Relaxed point defects in Nb2O5 (C2/m)

Each is one defect in a periodic cell, named by the atoms that it adds and removes. Nearby atoms may have rearranged, and its site needn't be the most stable one. Unless it was free, the lattice is the bulk crystal's, which may come from another functional.

Nb in place of one O atom (Nb19O44, charge +7), loosely relaxed in r2SCAN:
63
Lattice="-6.4986 -5.7359 3.9793 6.4986 -5.7359 -3.9793 6.3464 -5.7359 7.9674" pbc="T T T"
O 6.253 -5.675 -3.631
O 4.191 -5.719 -2.023
Nb 4.761 -9.427 -0.303
Nb 4.524 -5.738 -0.288
O 6.426 -5.734 -0.303
O 6.525 -9.03 -0.072
O 0.003 -7.961 0
O 3.979 -7.666 0.019
O 2.133 -5.784 0.024
O 3.932 -3.781 0.022
Nb 1.881 -7.706 0.315
Nb 1.854 -3.914 0.287
O 2.523 -9.932 0.371
Nb 3.796 -11.506 1.759
O -1.974 -7.532 1.919
O 4.308 -5.721 1.869
O -1.969 -3.931 1.903
O 4.628 -9.806 1.952
O 1.91 -3.722 2.048
O 8.364 -9.394 2.057
O 1.923 -7.759 2.082
Nb 10.78 -11.471 3.673
Nb -1.729 -7.784 3.692
Nb -5.017 -5.669 3.701
Nb 4.485 -5.732 3.653
O 2.401 -13.246 3.789
O 4.065 -11.478 3.771
O 2.386 -9.705 3.799
O 6.349 -5.704 3.836
O 0.027 -8.191 3.899
O 10.399 -9.524 3.959
O 6.441 -9.356 3.99
O 3.975 -7.659 3.967
O -1.714 -5.736 4.023
O 2.214 -5.74 4.037
O 3.976 -3.809 3.963
Nb 4.611 -13.479 4.104
O 8.674 -11.465 4.054
Nb 4.608 -9.467 4.064
Nb 1.717 -11.477 4.248
Nb 1.86 -7.678 4.278
Nb 1.856 -3.79 4.262
Nb 8.317 -9.492 4.355
O -3.986 -7.049 4.524
O 4.431 -13.195 5.922
O 4.398 -9.754 5.895
O -1.795 -7.401 5.94
O 4.431 -5.728 5.874
O 1.767 -11.503 6.015
O 8.336 -13.735 6.123
O 8.329 -9.192 6.137
O 1.867 -7.834 6.051
Nb 4.496 -9.566 7.827
Nb 4.507 -13.385 7.862
O 3.988 -11.476 7.943
O 6.333 -9.312 7.935
O 3.905 -7.68 7.934
O 2.335 -13.329 7.96
Nb 1.744 -11.472 7.98
O 2.315 -9.631 7.997
O -0.055 -7.849 7.981
Nb 1.819 -7.697 8.33
O 1.519 -11.602 9.898

Nb in place of one O atom (Nb19O44, charge -1), loosely relaxed in r2SCAN:
63
Lattice="-6.4986 -5.7359 3.9793 6.4986 -5.7359 -3.9793 6.3464 -5.7359 7.9674" pbc="T T T"
O 6.467 -5.784 -3.884
O 4.406 -5.706 -2.108
Nb 4.497 -5.738 -0.309
Nb 4.519 -9.599 -0.185
O 2.343 -9.527 -0.236
O 6.402 -5.742 -0.154
O 0.022 -7.657 0.015
O 4.097 -7.648 -0.008
O 2.367 -5.729 0.009
O 0.023 -3.858 0.007
O 4.091 -3.812 0.006
Nb 1.905 -7.661 0.203
Nb 1.909 -3.807 0.206
Nb 3.895 -11.451 1.757
O 1.929 -11.463 1.926
O 4.551 -9.558 1.94
O -1.917 -7.386 1.926
O 4.484 -5.72 1.877
O -1.954 -4.028 1.915
O 8.382 -9.509 2.009
O 1.955 -7.72 2.025
O 1.943 -3.715 2.025
Nb 10.982 -11.486 3.711
Nb 4.488 -5.747 3.68
O -4.136 -7.67 3.758
Nb -1.965 -7.617 3.797
Nb -4.616 -5.734 3.807
O 8.807 -11.473 3.871
O 6.424 -9.649 3.944
O -0.044 -7.679 3.942
O 6.361 -5.757 3.941
O 2.329 -5.738 3.928
O -0.055 -3.865 3.947
O 4.022 -3.834 3.939
O 2.354 -13.361 3.952
O 4.029 -11.48 3.989
O 2.361 -9.592 3.965
Nb 4.544 -9.507 4.048
O 10.51 -9.547 4.025
O 4.034 -7.638 3.954
Nb 4.54 -13.461 4.06
Nb 1.754 -11.481 4.087
Nb 8.311 -9.582 4.174
Nb 1.806 -7.663 4.168
Nb 1.797 -3.828 4.168
O 1.693 -11.478 5.947
O 4.519 -9.455 5.946
O -1.91 -7.59 5.922
O 4.453 -5.702 5.876
O 4.535 -13.45 5.951
O 8.312 -13.292 5.987
O 8.311 -9.613 5.988
O 1.884 -7.653 5.99
O 3.938 -11.475 7.751
O 2.294 -13.389 7.944
Nb 4.474 -13.386 7.911
Nb 1.757 -11.478 7.942
O 2.29 -9.562 7.93
Nb 4.481 -9.579 7.898
O -0.075 -7.662 7.931
O 4.007 -7.662 8.002
Nb 1.812 -7.643 8.154
O 1.751 -11.469 9.869

Nb in place of one O atom (Nb19O44, charge -3), loosely relaxed in r2SCAN:
63
Lattice="-6.4986 -5.7359 3.9793 6.4986 -5.7359 -3.9793 6.3464 -5.7359 7.9674" pbc="T T T"
O 4.492 -5.734 -2.094
Nb 4.509 -5.738 -0.265
Nb 4.412 -9.651 -0.184
O 2.162 -9.501 -0.075
O 6.43 -5.744 -0.132
O 2.145 -1.966 -0.069
O 4.08 -7.644 0.02
O 0.027 -7.464 0.029
O 2.412 -5.74 0.024
O 0.03 -4.019 0.029
O 4.081 -3.829 0.018
Nb 1.947 -7.651 0.254
Nb 1.954 -3.819 0.252
Nb 4.025 -11.471 1.946
O 4.6 -9.539 1.949
O -1.999 -7.496 1.901
O 4.544 -5.734 1.922
O -1.994 -3.975 1.902
O 2.055 -11.467 2.012
O 8.321 -9.539 2.036
O 1.949 -7.72 2.066
O 1.956 -3.762 2.065
Nb 11.109 -11.472 3.757
Nb -2.098 -7.553 3.797
Nb 4.482 -5.736 3.753
O 8.795 -11.473 3.921
O -0.102 -7.532 3.918
Nb -4.305 -5.735 3.898
O -0.096 -3.932 3.917
Nb 4.539 -13.451 4.044
O 2.324 -13.364 3.994
O 6.427 -13.324 3.985
O 2.324 -9.579 3.998
O 6.427 -9.623 3.989
Nb 4.536 -9.49 4.043
O 10.503 -9.55 4.027
O 3.97 -7.63 3.957
O 2.293 -5.737 3.954
O 3.971 -3.84 3.957
O 6.359 -5.737 4.054
Nb 1.767 -11.472 4.165
O 4.034 -11.472 4.168
Nb 8.339 -9.582 4.2
Nb 1.721 -7.632 4.193
Nb 1.728 -3.839 4.192
O -1.909 -7.67 5.928
O 4.399 -5.736 5.904
O 4.544 -13.555 5.967
O 8.33 -13.351 6.011
O 1.651 -11.468 6
O 8.336 -9.594 6.012
O 4.547 -9.386 5.967
O 1.82 -7.674 6.015
O 3.944 -11.472 7.69
O 2.275 -13.39 7.915
Nb 4.517 -13.363 7.894
O 2.279 -9.554 7.918
Nb 4.523 -9.581 7.891
Nb 1.77 -11.472 8.046
O 4.008 -7.658 8.008
Nb 1.843 -7.627 8.18
O 1.929 -11.471 9.889
O -0.084 -11.466 11.879

Nb in place of one O atom (Nb19O44, charge +2, atomic moments summing to 0.9 μB), loosely relaxed in r2SCAN:
63
Lattice="-6.4986 -5.7359 3.9793 6.4986 -5.7359 -3.9793 6.3464 -5.7359 7.9674" pbc="T T T"
O 6.44 -5.734 -3.78
O 4.37 -5.74 -2.076
Nb 4.492 -5.735 -0.299
Nb 4.557 -9.564 -0.245
O 6.41 -5.733 -0.176
O 2.405 -9.607 -0.06
O 4.079 -7.663 -0.011
O 2.334 -5.737 0.035
O 4.079 -3.811 -0.013
O 0.015 -7.642 0.087
O 0.015 -3.825 0.09
Nb 1.902 -7.665 0.289
Nb 1.901 -3.809 0.289
Nb 3.989 -11.475 1.872
O 4.65 -9.564 1.925
O -1.991 -7.448 1.915
O 4.495 -5.739 1.889
O -1.985 -4.026 1.918
O 2.085 -11.474 1.986
O 8.357 -9.478 2.064
O 1.991 -7.807 2.071
O 1.995 -3.67 2.071
Nb 10.925 -11.47 3.718
Nb -1.943 -7.643 3.732
Nb 4.486 -5.735 3.683
Nb -4.714 -5.737 3.825
O -4.093 -7.601 3.923
O -0.041 -7.506 3.911
O -0.04 -3.97 3.912
Nb 4.549 -13.441 3.967
O 2.351 -13.34 4.014
O 6.421 -13.276 3.98
O 8.782 -11.471 3.961
O 6.423 -9.657 3.982
O 2.352 -9.603 4.018
Nb 4.55 -9.5 3.97
O 10.456 -9.547 4.035
O 3.986 -7.634 3.959
O 2.324 -5.737 3.977
O 6.372 -5.728 3.969
O 3.985 -3.839 3.96
O 4.059 -11.47 4.07
Nb 1.73 -11.471 4.157
Nb 1.806 -7.641 4.249
Nb 1.807 -3.83 4.249
Nb 8.303 -9.559 4.267
O 4.568 -13.533 5.946
O 4.576 -9.411 5.947
O -1.856 -7.654 5.902
O 4.473 -5.739 5.903
O 1.689 -11.476 5.992
O 1.854 -7.732 6.044
O 8.301 -13.458 6.06
O 8.305 -9.487 6.061
O 3.938 -11.47 7.749
Nb 4.488 -13.376 7.803
Nb 4.487 -9.563 7.805
O 2.291 -13.358 7.965
Nb 1.75 -11.471 7.983
O 2.291 -9.583 7.967
O 3.956 -7.66 8.014
Nb 1.803 -7.645 8.246
O 1.724 -11.476 9.934

Nb in place of one O atom (Nb19O44, charge +4, atomic moments summing to 0.9 μB), loosely relaxed in r2SCAN:
63
Lattice="-6.4986 -5.7359 3.9793 6.4986 -5.7359 -3.9793 6.3464 -5.7359 7.9674" pbc="T T T"
O 4.406 -5.782 -2.093
Nb 4.502 -5.753 -0.318
O 2.339 -9.53 -0.171
Nb 4.579 -9.537 -0.113
O 6.385 -5.726 -0.062
O 4.104 -3.8 -0.097
O 6.453 -9.498 -0.042
O -0.013 -7.693 0.017
O 4.059 -7.665 0.027
O 2.303 -5.664 0.03
O -0.13 -11.251 0.082
O 0.055 -3.622 0.095
Nb 1.859 -7.608 0.289
Nb 1.959 -3.745 0.279
Nb 3.687 -11.739 1.707
O 4.467 -9.942 1.85
O -1.957 -7.347 1.857
O 4.407 -5.724 1.876
O 1.816 -11.476 1.979
O -1.969 -4.193 1.993
O 8.376 -9.494 2.059
O 1.979 -7.799 2.061
O 2.049 -3.669 2.053
Nb -1.813 -7.706 3.612
Nb 10.869 -11.454 3.668
Nb 4.503 -5.797 3.655
Nb -4.801 -5.594 3.732
O 4.041 -11.536 3.799
O 6.405 -9.572 3.917
O 4.065 -7.724 3.911
Nb 4.617 -13.561 4.034
O 2.385 -13.376 3.959
O 8.753 -11.432 3.994
O 2.374 -9.636 4.048
O 10.436 -9.511 3.966
O 0.015 -7.473 3.981
O 2.352 -5.756 3.96
O 4.02 -3.881 4.05
Nb 1.727 -11.502 4.154
Nb 4.55 -9.583 4.189
O -3.806 -7.355 4.174
Nb 8.284 -9.49 4.277
Nb 1.869 -7.664 4.272
Nb 1.829 -3.836 4.258
O 4.482 -13.203 5.901
O 4.413 -5.837 5.866
O 1.776 -11.573 5.991
O 4.526 -9.671 6.001
O -1.848 -7.655 5.996
O 8.378 -13.34 6.071
O 8.318 -9.273 6.074
O 1.946 -7.713 6.062
Nb 4.459 -13.356 7.782
O 3.941 -11.444 7.834
O 2.307 -13.349 7.896
O -0.124 -11.322 7.898
Nb 1.751 -11.424 7.963
O -0.03 -7.884 8.008
O 3.991 -7.683 8.005
O 2.327 -9.577 8.062
Nb 4.531 -9.568 8.068
Nb 1.837 -7.625 8.267
O 1.697 -11.724 9.899

Nb in place of one O atom (Nb19O44, charge +6, atomic moments summing to 0.8 μB), loosely relaxed in r2SCAN:
63
Lattice="-6.4986 -5.7359 3.9793 6.4986 -5.7359 -3.9793 6.3464 -5.7359 7.9674" pbc="T T T"
O 6.293 -5.739 -3.7
O 4.225 -5.732 -2.04
Nb 4.718 -9.467 -0.287
Nb 4.506 -5.752 -0.294
O 6.408 -5.732 -0.26
O 6.499 -9.136 -0.011
O 3.974 -7.675 0.038
O 2.145 -5.773 0.026
O 3.947 -3.799 0.02
O 2.478 -9.912 0.322
Nb 1.878 -7.707 0.325
Nb 1.871 -3.885 0.302
Nb 3.714 -11.513 1.823
O -1.956 -7.57 1.916
O 4.294 -5.715 1.863
O -1.956 -3.875 1.902
O 4.569 -9.811 1.98
O 8.378 -9.421 2.085
O 1.909 -7.749 2.093
O 1.895 -3.735 2.068
Nb 4.49 -5.728 3.642
Nb 10.804 -11.472 3.666
Nb -1.784 -7.757 3.707
Nb -4.964 -5.72 3.654
O 2.396 -13.298 3.842
O 4.039 -11.472 3.843
O 6.369 -5.713 3.76
O 2.372 -9.632 3.892
O 10.412 -9.533 3.966
O 6.44 -9.382 3.996
O 0.001 -8.068 3.963
O 3.999 -7.646 3.967
O -1.892 -5.734 3.961
O 2.255 -5.73 4.029
O 3.999 -3.814 3.976
Nb 4.602 -13.474 4.11
O 8.685 -11.463 4.064
Nb 4.599 -9.461 4.063
Nb 1.735 -11.465 4.159
Nb 8.319 -9.499 4.35
Nb 1.85 -7.663 4.302
Nb 1.852 -3.791 4.286
O -3.979 -7.188 4.402
O 4.44 -13.199 5.937
O 4.413 -9.733 5.907
O 4.445 -5.725 5.865
O 1.926 -11.514 5.957
O -1.85 -7.413 5.966
O 8.347 -13.711 6.123
O 8.335 -9.208 6.132
O 1.877 -7.769 6.079
Nb 4.51 -9.557 7.829
Nb 4.51 -13.386 7.868
Nb 1.76 -11.466 7.888
O 6.349 -9.302 7.934
O 3.912 -7.671 7.933
O 6.353 -13.696 7.962
O 2.342 -13.33 7.964
O 4.022 -11.468 7.973
O 2.322 -9.619 7.971
O -0.056 -7.82 7.991
Nb 1.82 -7.689 8.328
O 1.521 -11.54 9.841

Nb in place of one O atom (Nb19O44, charge -2, atomic moments summing to 0.9 μB), loosely relaxed in r2SCAN:
63
Lattice="-6.4986 -5.7359 3.9793 6.4986 -5.7359 -3.9793 6.3464 -5.7359 7.9674" pbc="T T T"
O 4.485 -5.735 -2.088
Nb 4.515 -5.737 -0.271
Nb 4.44 -9.609 -0.188
O 2.184 -9.489 -0.089
O 6.429 -5.743 -0.128
O 2.159 -1.977 -0.083
O 4.062 -7.633 0.022
O 0.01 -7.459 0.045
O 2.41 -5.74 0.014
O 0.014 -4.024 0.046
O 4.062 -3.841 0.02
Nb 1.921 -7.643 0.264
Nb 1.931 -3.826 0.264
Nb 4.01 -11.469 1.898
O 4.599 -9.542 1.947
O -2.021 -7.495 1.914
O 4.54 -5.734 1.926
O -2.011 -3.975 1.915
O 2.044 -11.468 1.996
O 8.339 -9.532 2.039
O 1.947 -7.726 2.071
O 1.956 -3.755 2.072
Nb 4.485 -5.736 3.747
Nb 11.117 -11.473 3.752
Nb -2.076 -7.591 3.793
O 8.803 -11.474 3.918
O -0.097 -7.555 3.924
Nb -4.314 -5.735 3.88
O 2.286 -5.737 3.95
O -0.087 -3.907 3.924
O 2.335 -13.359 3.997
Nb 4.546 -13.448 4.041
O 6.429 -13.31 3.974
O 2.335 -9.583 3.999
O 6.429 -9.635 3.981
O 10.507 -9.552 4.037
Nb 4.544 -9.492 4.041
O 3.973 -7.63 3.959
O -6.422 -5.736 3.953
O 6.365 -5.736 4.041
O 3.975 -3.841 3.963
O 4.038 -11.47 4.135
Nb 1.772 -11.472 4.154
Nb 8.339 -9.589 4.211
Nb 1.733 -7.636 4.201
Nb 1.745 -3.836 4.203
O -1.913 -7.666 5.925
O 4.417 -5.737 5.906
O 4.541 -13.544 5.964
O 8.318 -13.353 6.014
O 1.667 -11.469 5.99
O 8.326 -9.593 6.016
O 4.544 -9.395 5.964
O 1.836 -7.68 6.016
O 3.933 -11.471 7.726
O 2.274 -13.388 7.916
Nb 4.503 -13.367 7.885
O 2.278 -9.556 7.918
Nb 4.511 -9.58 7.882
Nb 1.769 -11.471 8.033
O 4.011 -7.657 8.019
Nb 1.841 -7.622 8.189
O 1.927 -11.47 9.889

One interstitial O atom (Nb40O101, charge -2), relaxed in r2SCAN:
141
Lattice="-12.8957 0 -0.0058 -6.3464 9.5598 -7.9674 -6.3464 -9.5598 -7.9674" pbc="T T T"
O -16.766 0.005 -15.917
Nb -23.727 0.041 -15.666
O -21.077 -1.917 -14.016
O -14.62 0.009 -14.017
O -21.054 1.915 -14.023
O -17.248 -1.911 -13.856
O -23.711 0.016 -13.856
O -17.252 1.936 -13.846
Nb -14.627 -3.814 -12.216
Nb -21.077 -1.907 -12.213
Nb -14.629 0.01 -12.218
Nb -21.08 1.92 -12.23
Nb -14.638 3.832 -12.228
O -12.742 -3.821 -11.968
O -19.188 -1.912 -11.954
O -15.126 -1.903 -11.966
O -21.574 0.008 -11.974
O -15.127 1.922 -11.966
O -21.579 3.833 -11.989
O -21.578 -3.816 -11.946
O -16.808 -3.817 -11.93
O -10.361 -1.904 -11.94
O -16.807 0.009 -11.943
O -12.746 0.007 -11.939
O -19.193 1.922 -11.933
O -10.356 1.919 -11.947
O -16.805 3.832 -11.926
O -12.764 3.83 -11.936
Nb -10.856 -3.814 -11.671
Nb -17.303 -1.904 -11.682
Nb -10.856 0.008 -11.686
Nb -17.309 1.918 -11.685
Nb -10.864 3.832 -11.728
O -14.681 -3.829 -10.055
O -8.143 -5.736 -10.003
O -8.235 -1.9 -10.046
O -14.689 0.012 -10.045
O -8.242 1.92 -10.042
O -14.688 3.833 -10.03
O -8.239 5.742 -10.043
O -17.325 -5.727 -9.867
O -10.884 -3.796 -9.878
O -17.304 -1.895 -9.883
O -10.851 0.01 -9.884
O -17.293 1.916 -9.879
O -10.864 3.834 -9.917
O -17.297 5.743 -9.879
Nb -14.704 -7.604 -8.244
Nb -7.904 -5.737 -8.189
Nb -14.706 -3.865 -8.243
Nb -8.215 -1.947 -8.236
Nb -14.686 -0.016 -8.238
Nb -8.238 1.9 -8.238
Nb -14.687 3.83 -8.226
Nb -8.237 5.758 -8.239
Nb -14.686 7.672 -8.238
O -16.807 -7.673 -7.955
O -8.785 -7.673 -7.985
O -12.794 -7.618 -7.966
O -6.35 -6.945 -7.955
O -15.222 -5.732 -7.98
O -10.363 -5.731 -7.961
O -19.243 -4.542 -7.977
O -12.795 -3.865 -7.966
O -8.781 -3.789 -7.988
O -15.164 -1.906 -7.985
O -6.346 -1.693 -7.968
O -12.794 0.015 -7.967
O -8.75 0.003 -7.985
O -15.176 1.918 -7.973
O -10.413 1.92 -7.962
O -6.347 1.915 -7.963
O -12.795 3.83 -7.965
O -8.729 3.831 -7.99
O -15.179 5.741 -7.973
O -10.411 5.742 -7.961
O -6.347 5.74 -7.963
O -12.795 7.642 -7.968
O -8.752 7.658 -7.989
O -6.347 9.3 -7.961
O -16.807 -3.79 -7.947
O -10.424 -1.906 -7.942
O -16.839 0.002 -7.947
O -16.86 3.829 -7.946
O -16.837 7.657 -7.944
Nb -10.883 -7.602 -7.692
Nb -17.689 -5.74 -7.745
Nb -10.885 -3.864 -7.691
Nb -17.372 -1.947 -7.699
Nb -10.902 -0.015 -7.694
Nb -17.351 1.9 -7.696
Nb -10.902 3.831 -7.707
Nb -17.351 5.757 -7.695
Nb -10.904 7.673 -7.696
O -8.264 -5.729 -6.067
O -14.71 -3.804 -6.056
O -8.281 -1.895 -6.051
O -8.299 1.918 -6.055
O -8.294 5.744 -6.055
O -14.735 0.014 -6.049
O -14.729 3.833 -6.015
O -17.443 -5.73 -5.932
O -10.905 -3.833 -5.879
O -17.363 -1.903 -5.889
O -10.899 0.016 -5.888
O -17.346 1.921 -5.892
O -10.898 3.834 -5.903
O -17.348 5.735 -5.891
Nb -14.733 -3.814 -4.263
Nb -8.286 -1.904 -4.253
Nb -14.733 0.007 -4.247
Nb -8.281 1.919 -4.25
Nb -14.726 3.83 -4.204
O -12.847 -3.816 -3.97
O -8.782 -3.817 -4.004
O -4.011 -3.815 -3.985
O -15.229 -1.904 -4
O -10.463 -1.904 -3.97
O -6.402 -1.91 -3.977
O -12.842 0.005 -3.994
O -8.783 0.009 -3.992
O -4.014 0.007 -3.96
O -15.235 1.918 -3.987
O -10.463 1.922 -3.965
O -6.396 1.92 -4.007
O -12.825 3.828 -4
O -8.783 3.832 -4.006
O -4.011 3.832 -3.937
Nb -10.962 -3.815 -3.718
Nb -4.513 -1.905 -3.72
Nb -10.959 0.009 -3.714
Nb -4.511 1.919 -3.705
Nb -10.951 3.832 -3.706
O -8.344 -1.912 -2.077
O -1.871 0.013 -2.077
O -8.332 1.933 -2.089
O -4.512 -1.915 -1.918
O -10.968 0.005 -1.915
O -4.541 1.909 -1.912
Nb -1.863 0.041 -0.266
O -8.821 0.004 -0.016
